Relaxed structures: P6/mmm NbAu2(10-10) on P4/ncc Sr3SiO5(110)

8 cells of NbAu2(10-10) on 1 of Sr3SiO5(110), with [1-219] along [1-10]; the film is strained by +3.7% and −0.2% in the plane and −1.2% along its normal. The learned potential PET-MAD placed the film on the substrate, for up to three pairs of terminations. DFT then relaxed up to 6 Å on each side of the interface, with the rest of the substrate held and the rest of the film rigid, and the same atoms of each slab alone.

The interface (48 Au, 24 Nb, 80 O, 16 Si and 48 Sr atoms), relaxed in r2SCAN+rVV10:
216
Lattice="9.7616 0 0 0 10.7872 0 0 0 44.8" pbc="T T F"
O 6.823 2.917 6.746
O 7.824 8.396 6.736
Sr 7.28 5.255 6.922
Sr 7.367 10.729 6.915
Sr 4.749 2.405 7.246
Sr 0.114 7.836 7.245
O 4.971 10.264 7.548
O 9.662 4.803 7.568
O 5.175 6.287 7.749
O 9.488 0.909 7.764
O 3.806 4.108 8.777
O 1.08 9.508 8.791
Sr 6.672 8.075 8.95
Si 4.853 0.073 9.045
Sr 7.974 2.668 8.986
Si 4.896 5.316 9.015
Si 0.02 5.46 9.038
Si 9.753 10.717 9.027
Sr 1.767 2.731 9.124
O 8.55 6.54 9.132
Sr 3.108 8.113 9.125
O 6.092 1.139 9.179
O 3.524 0.998 9.284
O 1.353 6.383 9.265
O 6.298 4.517 9.366
O 8.35 9.922 9.375
O 4.945 9.66 10.148
O 9.683 4.288 10.171
O 0.391 0.925 10.275
O 4.489 6.309 10.262
Sr 4.915 2.737 10.838
Sr 9.722 8.127 10.837
Sr 2.449 0.073 11.491
O 7.398 2.451 11.509
O 2.43 2.983 11.464
Sr 7.368 5.364 11.466
Sr 2.429 5.469 11.489
O 7.244 7.842 11.501
O 2.448 8.368 11.463
Sr 7.269 10.756 11.466
Sr 0 2.697 12.101
Sr 4.881 8.09 12.101
O 4.632 0.995 12.637
O 5.129 4.399 12.637
O 0.248 6.388 12.637
O 9.513 9.792 12.637
O 1.274 0.995 13.662
O 8.488 4.399 13.662
O 3.607 6.388 13.662
O 6.154 9.792 13.662
Si 0 0 13.911
Si 4.881 0 13.911
Sr 3.071 2.697 13.911
Sr 6.69 2.697 13.911
Si 0 5.394 13.911
Si 4.881 5.394 13.911
Sr 1.81 8.09 13.911
Sr 7.952 8.09 13.911
O 8.488 0.995 14.159
O 1.274 4.399 14.159
O 6.154 6.388 14.159
O 3.607 9.792 14.159
O 5.129 0.995 15.184
O 4.632 4.399 15.184
O 9.513 6.388 15.184
O 0.248 9.792 15.184
Sr 0 2.697 15.72
Sr 4.881 8.09 15.72
Sr 7.321 0.075 16.351
O 2.44 2.415 16.351
O 7.321 2.979 16.351
Sr 2.44 5.318 16.351
Sr 7.321 5.469 16.351
O 2.44 7.809 16.351
O 7.321 8.372 16.351
Sr 2.44 10.712 16.351
Sr 4.881 2.697 16.982
Sr 0 8.09 16.982
O 9.513 0.995 17.518
O 0.248 4.399 17.518
O 5.129 6.388 17.518
O 4.632 9.792 17.518
O 6.154 0.995 18.543
O 3.607 4.399 18.543
O 8.488 6.388 18.543
O 1.274 9.792 18.543
Si 0 0 18.791
Si 4.881 0 18.791
Sr 1.81 2.697 18.791
Sr 7.952 2.697 18.791
Si 0 5.394 18.791
Si 4.881 5.394 18.791
Sr 3.071 8.09 18.791
Sr 6.69 8.09 18.791
O 3.607 0.995 19.04
O 6.154 4.399 19.04
O 1.274 6.388 19.04
O 8.488 9.792 19.04
O 0.248 0.995 20.065
O 9.513 4.399 20.065
O 4.632 6.388 20.065
O 5.129 9.792 20.065
Sr 4.915 2.706 20.584
Sr 9.683 8.07 20.578
Sr 2.454 0.003 21.137
O 7.303 2.49 21.236
O 2.489 3.036 21.178
Sr 2.394 5.48 21.22
O 7.324 7.833 21.244
O 2.384 8.243 21.206
Sr 7.31 10.782 21.221
Sr 7.295 5.289 21.373
Sr 9.749 2.715 21.853
Sr 4.913 8.065 21.853
O 4.666 0.868 22.172
O 9.528 9.83 22.282
O 5.166 4.231 22.666
O 9.695 6.55 22.68
O 1.436 0.955 23.317
O 6.216 9.856 23.418
Si 0.066 0.054 23.543
Sr 3.15 2.718 23.506
O 3.597 6.26 23.504
Si 4.846 10.742 23.521
O 8.395 4.357 23.585
Sr 1.744 8.121 23.561
O 8.662 1.183 23.655
O 1.188 4.402 23.665
O 6.15 6.511 23.747
Sr 8.017 8.225 23.699
O 3.691 9.577 23.677
Si 4.971 5.389 23.794
Si 9.632 5.383 23.817
Sr 6.634 2.51 23.894
O 4.659 1.048 24.693
O 0.323 9.831 24.774
O 4.735 4.613 25.245
Sr 9.637 2.819 25.332
O 9.734 6.106 25.317
Sr 4.969 7.98 25.373
Sr 2.514 0.017 25.596
Sr 2.402 5.36 25.615
O 2.256 2.725 25.906
O 2.585 7.884 25.889
Au 7.252 2.507 27.213
Nb 5.008 4.093 27.434
Nb 9.594 6.541 27.581
Nb 2.335 2.599 27.786
Nb 7.161 5.204 27.816
Nb 2.285 7.988 27.752
Nb 7.181 10.617 27.822
Nb 9.52 1.104 28.036
Nb 4.866 9.487 28.105
Au 9.618 3.881 28.639
Au 4.726 6.635 28.614
Au 7.21 7.926 28.634
Au 4.894 1.412 28.669
Au 2.29 5.282 28.73
Au 9.653 9.237 28.681
Au 2.354 10.686 28.797
Au 3.591 3.302 30.217
Au 5.994 4.585 30.208
Au 8.418 5.901 30.213
Au 1.043 7.26 30.235
Au 8.421 0.576 30.307
Au 1.118 1.942 30.275
Au 3.53 8.59 30.289
Au 6.044 10.035 30.331
Nb 3.52 0.566 31.494
Nb 5.981 1.936 31.503
Nb 8.406 3.258 31.494
Nb 1.118 4.606 31.507
Nb 3.525 5.936 31.518
Nb 5.989 7.273 31.489
Nb 8.444 8.626 31.505
Nb 1.105 9.979 31.506
Au 8.416 0.553 32.917
Au 1.095 1.902 32.917
Au 3.535 3.25 32.917
Au 5.976 4.599 32.917
Au 8.416 5.947 32.917
Au 1.095 7.295 32.917
Au 3.535 8.644 32.917
Au 5.976 9.992 32.917
Au 4.753 1.226 34.154
Au 7.194 2.574 34.154
Au 9.634 3.923 34.154
Au 2.313 5.271 34.154
Au 4.753 6.62 34.154
Au 7.194 7.968 34.154
Au 9.634 9.316 34.154
Au 2.313 10.665 34.154
Nb 9.642 1.228 35.547
Nb 2.32 2.576 35.547
Nb 4.761 3.925 35.547
Nb 7.201 5.273 35.547
Nb 9.642 6.621 35.547
Nb 2.32 7.97 35.547
Nb 4.761 9.318 35.547
Nb 7.201 10.667 35.547
Au 4.763 1.223 36.814
Au 7.203 2.572 36.814
Au 9.643 3.92 36.814
Au 2.322 5.268 36.814
Au 4.763 6.617 36.814
Au 7.203 7.965 36.814
Au 9.643 9.313 36.814
Au 2.322 10.662 36.814
Au 8.432 0.554 38.127
Au 1.11 1.902 38.127
Au 3.551 3.251 38.127
Au 5.991 4.599 38.127
Au 8.432 5.948 38.127
Au 1.11 7.296 38.127
Au 3.551 8.644 38.127
Au 5.991 9.993 38.127

The strained slab of P6/mmm NbAu2(10-10) alone (48 Au and 24 Nb atoms), relaxed in r2SCAN+rVV10:
72
Lattice="9.7616 0 0 0 10.7872 0 0 0 24" pbc="T T F"
Nb 9.611 1.223 6.84
Nb 2.289 2.571 6.84
Nb 4.73 3.92 6.84
Nb 7.17 5.268 6.84
Nb 9.611 6.616 6.84
Nb 2.289 7.965 6.84
Nb 4.73 9.313 6.84
Nb 7.17 10.662 6.84
Au 4.73 1.223 7.691
Au 7.17 2.571 7.691
Au 9.611 3.92 7.691
Au 2.289 5.268 7.691
Au 4.73 6.616 7.691
Au 7.17 7.965 7.691
Au 9.611 9.313 7.691
Au 2.289 10.662 7.691
Au 8.391 0.549 9.249
Au 1.069 1.897 9.249
Au 3.51 3.245 9.249
Au 5.95 4.594 9.249
Au 8.391 5.942 9.249
Au 1.069 7.291 9.249
Au 3.51 8.639 9.249
Au 5.95 9.987 9.249
Nb 3.51 0.548 10.497
Nb 5.95 1.897 10.497
Nb 8.39 3.245 10.497
Nb 1.069 4.593 10.497
Nb 3.51 5.942 10.497
Nb 5.95 7.29 10.497
Nb 8.39 8.639 10.497
Nb 1.069 9.987 10.497
Au 8.392 0.549 11.909
Au 1.071 1.897 11.909
Au 3.511 3.246 11.909
Au 5.951 4.594 11.909
Au 8.392 5.942 11.909
Au 1.071 7.291 11.909
Au 3.511 8.639 11.909
Au 5.951 9.988 11.909
Au 4.729 1.221 13.145
Au 7.169 2.57 13.145
Au 9.61 3.918 13.145
Au 2.289 5.267 13.145
Au 4.729 6.615 13.145
Au 7.169 7.963 13.145
Au 9.61 9.312 13.145
Au 2.289 10.66 13.145
Nb 9.617 1.223 14.538
Nb 2.296 2.572 14.538
Nb 4.737 3.92 14.538
Nb 7.177 5.268 14.538
Nb 9.617 6.617 14.538
Nb 2.296 7.965 14.538
Nb 4.737 9.314 14.538
Nb 7.177 10.662 14.538
Au 4.739 1.219 15.805
Au 7.179 2.567 15.805
Au 9.619 3.915 15.805
Au 2.298 5.264 15.805
Au 4.739 6.612 15.805
Au 7.179 7.961 15.805
Au 9.619 9.309 15.805
Au 2.298 10.657 15.805
Au 8.407 0.549 17.118
Au 1.086 1.898 17.118
Au 3.527 3.246 17.118
Au 5.967 4.595 17.118
Au 8.407 5.943 17.118
Au 1.086 7.291 17.118
Au 3.527 8.64 17.118
Au 5.967 9.988 17.118

The interface (48 Au, 24 Nb, 80 O, 16 Si and 48 Sr atoms), relaxed in r2SCAN+rVV10:
216
Lattice="9.7616 0 0 0 10.7872 0 0 0 46.08" pbc="T T F"
Sr 5.077 8.151 6.731
O 7.12 8.698 7.122
O 7.098 2.834 7.263
Sr 7.771 0.193 7.412
Sr 7.636 5.139 7.569
Sr 4.956 2.614 7.902
O 5.276 6.203 8.137
O 4.321 9.67 8.332
O 0.051 0.911 8.438
O 0.006 4.439 8.471
O 6.069 0.807 9.112
O 3.73 4.256 9.307
Si 4.945 5.325 9.501
Si 4.733 10.724 9.52
Sr 6.831 8.172 9.648
Sr 8.052 2.581 9.707
Sr 1.747 2.79 9.659
O 8.455 6.396 9.708
Si 0.106 0.001 9.783
O 3.62 1.11 9.799
O 6.244 4.34 9.784
Si 9.751 5.402 9.778
Sr 2.94 8.051 9.802
O 1.29 9.719 9.966
O 8.436 10.006 9.973
O 1.313 6.277 10.092
O 4.702 6.388 10.717
O 5.005 9.794 10.842
O 0.271 1.13 10.97
O 9.517 4.33 11.007
Sr 9.745 8.091 11.438
Sr 4.853 2.706 11.459
Sr 7.34 5.355 12.035
Sr 2.423 0.048 12.059
O 7.274 2.366 12.062
O 2.456 3 12.081
O 7.282 7.873 12.114
Sr 7.285 10.704 12.149
Sr 2.447 5.46 12.166
O 2.506 8.277 12.167
Sr 0 2.697 12.732
Sr 4.881 8.09 12.732
O 4.632 0.995 13.268
O 5.129 4.399 13.268
O 0.248 6.388 13.268
O 9.513 9.792 13.268
O 1.274 0.995 14.293
O 8.488 4.399 14.293
O 3.607 6.388 14.293
O 6.154 9.792 14.293
Si 0 0 14.541
Si 4.881 0 14.541
Sr 3.071 2.697 14.541
Sr 6.69 2.697 14.541
Si 0 5.394 14.541
Si 4.881 5.394 14.541
Sr 1.81 8.09 14.541
Sr 7.952 8.09 14.541
O 8.488 0.995 14.79
O 1.274 4.399 14.79
O 6.154 6.388 14.79
O 3.607 9.792 14.79
O 5.129 0.995 15.815
O 4.632 4.399 15.815
O 9.513 6.388 15.815
O 0.248 9.792 15.815
Sr 0 2.697 16.351
Sr 4.881 8.09 16.351
Sr 7.321 0.075 16.982
O 2.44 2.415 16.982
O 7.321 2.979 16.982
Sr 2.44 5.318 16.982
Sr 7.321 5.469 16.982
O 2.44 7.809 16.982
O 7.321 8.372 16.982
Sr 2.44 10.712 16.982
Sr 4.881 2.697 17.613
Sr 0 8.09 17.613
O 9.513 0.995 18.149
O 0.248 4.399 18.149
O 5.129 6.388 18.149
O 4.632 9.792 18.149
O 6.154 0.995 19.174
O 3.607 4.399 19.174
O 8.488 6.388 19.174
O 1.274 9.792 19.174
Si 0 0 19.422
Si 4.881 0 19.422
Sr 1.81 2.697 19.422
Sr 7.952 2.697 19.422
Si 0 5.394 19.422
Si 4.881 5.394 19.422
Sr 3.071 8.09 19.422
Sr 6.69 8.09 19.422
O 3.607 0.995 19.671
O 6.154 4.399 19.671
O 1.274 6.388 19.671
O 8.488 9.792 19.671
O 0.248 0.995 20.696
O 9.513 4.399 20.696
O 4.632 6.388 20.696
O 5.129 9.792 20.696
Sr 4.875 2.722 21.2
Sr 9.756 8.076 21.222
Sr 2.487 0.07 21.845
Sr 2.446 5.467 21.794
O 7.386 7.847 21.833
O 2.388 8.316 21.832
Sr 7.33 10.766 21.791
O 7.327 2.471 21.929
O 2.433 3.026 21.869
Sr 7.287 5.293 21.953
Sr 0.013 2.736 22.539
Sr 4.852 8.084 22.546
O 4.642 1.031 22.884
O 0.283 6.192 22.983
O 5.055 4.255 23.093
O 9.518 9.824 23.195
O 6.24 9.956 23.867
O 1.448 1.034 23.971
Si 4.875 0.001 24.144
O 3.489 6.241 24.09
O 6.11 6.435 24.084
Sr 7.77 8.109 24.14
Sr 3.165 2.747 24.248
Sr 1.818 8.102 24.163
O 3.646 9.706 24.236
Sr 6.634 2.601 24.349
O 8.495 4.392 24.279
Si 4.899 5.392 24.281
Si 0.142 0.13 24.369
Si 0.001 5.421 24.4
O 8.741 1.247 24.64
O 1.213 4.383 24.872
O 4.801 1.002 25.425
O 9.693 6.688 25.447
O 4.738 4.487 25.639
O 0.594 9.995 25.652
Sr 9.607 2.875 26.298
Sr 2.727 5.466 26.479
Sr 2.889 10.639 26.461
O 2.26 2.364 27.078
O 2.409 7.954 27.149
Sr 9.427 8.408 27.073
Nb 2.518 2.361 28.913
Nb 5.275 3.76 29.022
Nb 2.568 7.792 28.985
Nb 7.486 5.003 29.151
Nb 5.259 9.127 29.179
Nb 7.428 10.439 29.179
Nb 0.03 0.891 29.287
Nb 0.072 6.236 29.356
Au 4.975 1.028 29.909
Au 2.604 5.023 29.865
Au 4.997 6.393 29.932
Au 2.599 10.441 29.899
Au 0.18 3.622 30.041
Au 7.455 2.329 30.101
Au 7.498 7.719 30.089
Au 0.195 9.054 30.145
Au 3.792 3.025 31.516
Au 8.687 0.301 31.638
Au 1.429 1.63 31.577
Au 6.173 4.376 31.577
Au 8.653 5.651 31.646
Au 1.44 7.003 31.595
Au 3.804 8.42 31.55
Au 6.207 9.786 31.61
Nb 3.799 0.324 32.831
Nb 6.217 1.659 32.837
Nb 8.719 2.999 32.843
Nb 1.389 4.329 32.826
Nb 3.798 5.702 32.832
Nb 6.221 7.045 32.83
Nb 8.723 8.394 32.844
Nb 1.391 9.732 32.849
Au 8.698 0.307 34.247
Au 1.377 1.655 34.247
Au 3.818 3.004 34.247
Au 6.258 4.352 34.247
Au 8.698 5.7 34.247
Au 1.377 7.049 34.247
Au 3.818 8.397 34.247
Au 6.258 9.746 34.247
Au 5.036 0.979 35.484
Au 7.476 2.328 35.484
Au 0.155 3.676 35.484
Au 2.595 5.024 35.484
Au 5.036 6.373 35.484
Au 7.476 7.721 35.484
Au 0.155 9.07 35.484
Au 2.595 10.418 35.484
Nb 0.163 0.981 36.877
Nb 2.603 2.33 36.877
Nb 5.043 3.678 36.877
Nb 7.484 5.026 36.877
Nb 0.163 6.375 36.877
Nb 2.603 7.723 36.877
Nb 5.043 9.072 36.877
Nb 7.484 10.42 36.877
Au 5.045 0.977 38.144
Au 7.486 2.325 38.144
Au 0.165 3.673 38.144
Au 2.605 5.022 38.144
Au 5.045 6.37 38.144
Au 7.486 7.719 38.144
Au 0.165 9.067 38.144
Au 2.605 10.415 38.144
Au 8.714 0.307 39.457
Au 1.393 1.656 39.457
Au 3.833 3.004 39.457
Au 6.274 4.353 39.457
Au 8.714 5.701 39.457
Au 1.393 7.049 39.457
Au 3.833 8.398 39.457
Au 6.274 9.746 39.457

The interface (48 Au, 24 Nb, 80 O, 16 Si and 48 Sr atoms), relaxed in r2SCAN+rVV10:
216
Lattice="9.7616 0 0 0 10.7872 0 0 0 44.8" pbc="T T F"
O 6.823 2.917 6.877
O 7.824 8.396 6.867
Sr 7.367 10.729 7.045
Sr 7.28 5.255 7.052
Sr 4.749 2.405 7.377
Sr 0.114 7.836 7.375
O 9.662 4.803 7.698
O 4.971 10.264 7.678
O 9.488 0.909 7.894
O 5.175 6.287 7.88
O 3.806 4.108 8.908
O 1.08 9.508 8.921
Sr 7.974 2.668 9.117
Si 4.896 5.316 9.146
Sr 6.672 8.075 9.08
Si 4.853 0.073 9.175
Si 0.02 5.46 9.168
Si 9.753 10.717 9.158
O 6.092 1.139 9.31
Sr 1.767 2.731 9.255
O 8.55 6.54 9.262
Sr 3.108 8.113 9.255
O 3.524 0.998 9.415
O 1.353 6.383 9.396
O 6.298 4.517 9.496
O 8.35 9.922 9.506
O 9.683 4.288 10.302
O 4.945 9.66 10.278
O 0.391 0.925 10.406
O 4.489 6.309 10.393
Sr 4.915 2.737 10.968
Sr 9.722 8.127 10.967
Sr 2.449 0.073 11.621
O 7.398 2.451 11.64
O 2.43 2.983 11.595
Sr 7.368 5.364 11.597
Sr 2.429 5.469 11.62
O 7.244 7.842 11.631
O 2.448 8.368 11.593
Sr 7.269 10.756 11.596
Sr 0 2.697 12.231
Sr 4.881 8.09 12.231
O 4.632 0.995 12.768
O 5.129 4.399 12.768
O 0.248 6.388 12.768
O 9.513 9.792 12.768
O 1.274 0.995 13.793
O 8.488 4.399 13.793
O 3.607 6.388 13.793
O 6.154 9.792 13.793
Si 0 0 14.041
Si 4.881 0 14.041
Sr 3.071 2.697 14.041
Sr 6.69 2.697 14.041
Si 0 5.394 14.041
Si 4.881 5.394 14.041
Sr 1.81 8.09 14.041
Sr 7.952 8.09 14.041
O 8.488 0.995 14.29
O 1.274 4.399 14.29
O 6.154 6.388 14.29
O 3.607 9.792 14.29
O 5.129 0.995 15.315
O 4.632 4.399 15.315
O 9.513 6.388 15.315
O 0.248 9.792 15.315
Sr 0 2.697 15.851
Sr 4.881 8.09 15.851
Sr 7.321 0.075 16.481
O 2.44 2.415 16.481
O 7.321 2.979 16.481
Sr 2.44 5.318 16.481
Sr 7.321 5.469 16.481
O 2.44 7.809 16.481
O 7.321 8.372 16.481
Sr 2.44 10.712 16.481
Sr 4.881 2.697 17.112
Sr 0 8.09 17.112
O 9.513 0.995 17.648
O 0.248 4.399 17.648
O 5.129 6.388 17.648
O 4.632 9.792 17.648
O 6.154 0.995 18.673
O 3.607 4.399 18.673
O 8.488 6.388 18.673
O 1.274 9.792 18.673
Si 0 0 18.922
Si 4.881 0 18.922
Sr 1.81 2.697 18.922
Sr 7.952 2.697 18.922
Si 0 5.394 18.922
Si 4.881 5.394 18.922
Sr 3.071 8.09 18.922
Sr 6.69 8.09 18.922
O 3.607 0.995 19.17
O 6.154 4.399 19.17
O 1.274 6.388 19.17
O 8.488 9.792 19.17
O 0.248 0.995 20.195
O 9.513 4.399 20.195
O 4.632 6.388 20.195
O 5.129 9.792 20.195
Sr 4.895 2.715 20.705
Sr 9.739 8.143 20.712
Sr 2.511 0.051 21.323
O 2.51 2.962 21.323
O 2.377 8.339 21.337
Sr 7.276 10.713 21.346
O 7.319 2.436 21.387
Sr 7.326 5.345 21.404
Sr 2.376 5.451 21.364
O 7.321 7.874 21.371
Sr 0.029 2.671 22.009
Sr 4.864 8.071 21.994
O 4.839 0.944 22.457
O 5.191 4.349 22.605
O 0.015 6.492 22.556
O 9.362 9.899 22.555
O 1.436 0.876 23.416
O 3.546 6.302 23.508
O 8.405 4.404 23.624
Sr 6.615 2.578 23.747
O 1.218 4.359 23.702
O 6.243 9.793 23.711
Si 0.029 0.105 23.803
Sr 3.122 2.716 23.758
Si 4.911 5.422 23.809
Si 9.706 5.389 23.756
Sr 1.742 8.148 23.77
Sr 8.051 8.115 23.776
O 3.695 9.639 23.798
Si 4.906 10.742 23.768
O 6.088 6.559 23.895
O 8.717 1.322 24.059
O 4.741 0.96 25.023
O 0.308 9.887 25.041
O 4.647 4.536 25.153
O 0.044 6.213 25.157
Sr 5.036 8.082 25.502
Sr 9.462 3.1 25.635
Sr 2.454 0.083 25.823
Sr 2.409 5.428 25.802
O 1.938 2.565 25.918
O 2.793 7.869 25.93
Au 7.29 0.049 27.918
Au 4.862 4.129 27.869
Au 7.29 5.449 27.896
Au 9.731 6.748 27.903
Au 2.42 2.74 28.008
Au 2.434 8.098 28.013
Au 0.031 1.267 28.087
Au 4.793 9.617 28.101
Au 7.339 2.746 28.792
Au 7.235 8.138 28.807
Au 4.902 1.47 28.933
Au 9.722 4.084 28.934
Au 4.859 6.78 28.926
Au 9.677 9.407 28.924
Au 2.4 5.426 29.02
Au 2.4 0.03 29.071
Nb 8.503 0.724 30.438
Nb 3.626 3.401 30.434
Nb 6.089 4.738 30.377
Nb 8.5 6.145 30.385
Nb 1.203 7.486 30.443
Nb 6.11 10.174 30.445
Nb 1.234 2.118 30.489
Nb 3.594 8.758 30.49
Au 8.516 3.429 31.55
Au 6.077 7.458 31.548
Au 3.653 0.721 31.587
Au 6.093 2.082 31.555
Au 1.184 4.782 31.591
Au 3.646 6.102 31.584
Au 8.502 8.807 31.556
Au 1.181 10.165 31.594
Au 7.298 0.05 32.94
Au 9.738 1.398 32.94
Au 2.417 2.747 32.94
Au 4.857 4.095 32.94
Au 7.298 5.444 32.94
Au 9.738 6.792 32.94
Au 2.417 8.14 32.94
Au 4.857 9.489 32.94
Nb 2.415 0.051 34.297
Nb 4.855 1.4 34.297
Nb 7.295 2.748 34.297
Nb 9.736 4.096 34.297
Nb 2.415 5.445 34.297
Nb 4.855 6.793 34.297
Nb 7.295 8.142 34.297
Nb 9.736 9.49 34.297
Au 7.3 0.055 35.578
Au 9.74 1.404 35.578
Au 2.419 2.752 35.578
Au 4.859 4.1 35.578
Au 7.3 5.449 35.578
Au 9.74 6.797 35.578
Au 2.419 8.146 35.578
Au 4.859 9.494 35.578
Au 3.634 0.727 37.207
Au 6.074 2.075 37.207
Au 8.514 3.423 37.207
Au 1.193 4.772 37.207
Au 3.634 6.12 37.207
Au 6.074 7.469 37.207
Au 8.514 8.817 37.207
Au 1.193 10.165 37.207
Nb 8.517 0.727 37.958
Nb 1.196 2.076 37.958
Nb 3.637 3.424 37.958
Nb 6.077 4.773 37.958
Nb 8.517 6.121 37.958
Nb 1.196 7.469 37.958
Nb 3.637 8.818 37.958
Nb 6.077 10.166 37.958

The strained slab of P6/mmm NbAu2(10-10) alone (48 Au and 24 Nb atoms), relaxed in r2SCAN+rVV10:
72
Lattice="9.7616 0 0 0 10.7872 0 0 0 23.04" pbc="T T F"
Au 7.291 0.062 6.565
Au 9.731 1.411 6.565
Au 2.41 2.759 6.565
Au 4.851 4.107 6.565
Au 7.291 5.456 6.565
Au 9.731 6.805 6.565
Au 2.41 8.153 6.565
Au 4.85 9.501 6.565
Au 2.414 0.064 7.486
Au 4.854 1.412 7.486
Au 7.295 2.761 7.485
Au 9.735 4.109 7.486
Au 2.414 5.457 7.486
Au 4.854 6.805 7.486
Au 7.295 8.154 7.486
Au 9.735 9.503 7.485
Nb 8.51 0.735 9.002
Nb 1.188 2.083 9.002
Nb 3.629 3.432 9.002
Nb 6.069 4.78 9.002
Nb 8.51 6.129 9.002
Nb 1.188 7.477 9.002
Nb 3.629 8.825 9.002
Nb 6.069 10.174 9.002
Au 3.628 0.735 10.127
Au 6.069 2.083 10.127
Au 8.509 3.431 10.127
Au 1.188 4.78 10.127
Au 3.628 6.128 10.127
Au 6.069 7.476 10.127
Au 8.509 8.825 10.127
Au 1.188 10.173 10.127
Au 7.29 0.061 11.496
Au 9.73 1.409 11.496
Au 2.409 2.758 11.496
Au 4.85 4.106 11.496
Au 7.29 5.454 11.496
Au 9.73 6.803 11.496
Au 2.409 8.151 11.496
Au 4.85 9.5 11.496
Nb 2.407 0.062 12.852
Nb 4.847 1.41 12.852
Nb 7.288 2.759 12.852
Nb 9.728 4.107 12.852
Nb 2.407 5.455 12.852
Nb 4.847 6.804 12.852
Nb 7.288 8.152 12.852
Nb 9.728 9.501 12.852
Au 7.292 0.066 14.134
Au 9.732 1.414 14.134
Au 2.411 2.763 14.134
Au 4.852 4.111 14.134
Au 7.292 5.46 14.134
Au 9.732 6.808 14.134
Au 2.411 8.156 14.134
Au 4.852 9.505 14.134
Au 3.626 0.737 15.763
Au 6.066 2.086 15.763
Au 8.507 3.434 15.763
Au 1.185 4.783 15.763
Au 3.626 6.131 15.763
Au 6.066 7.479 15.763
Au 8.507 8.828 15.763
Au 1.185 10.176 15.763
Nb 8.51 0.738 16.515
Nb 1.188 2.087 16.515
Nb 3.629 3.435 16.515
Nb 6.069 4.783 16.515
Nb 8.51 6.132 16.515
Nb 1.188 7.48 16.515
Nb 3.629 8.829 16.515
Nb 6.069 10.177 16.515
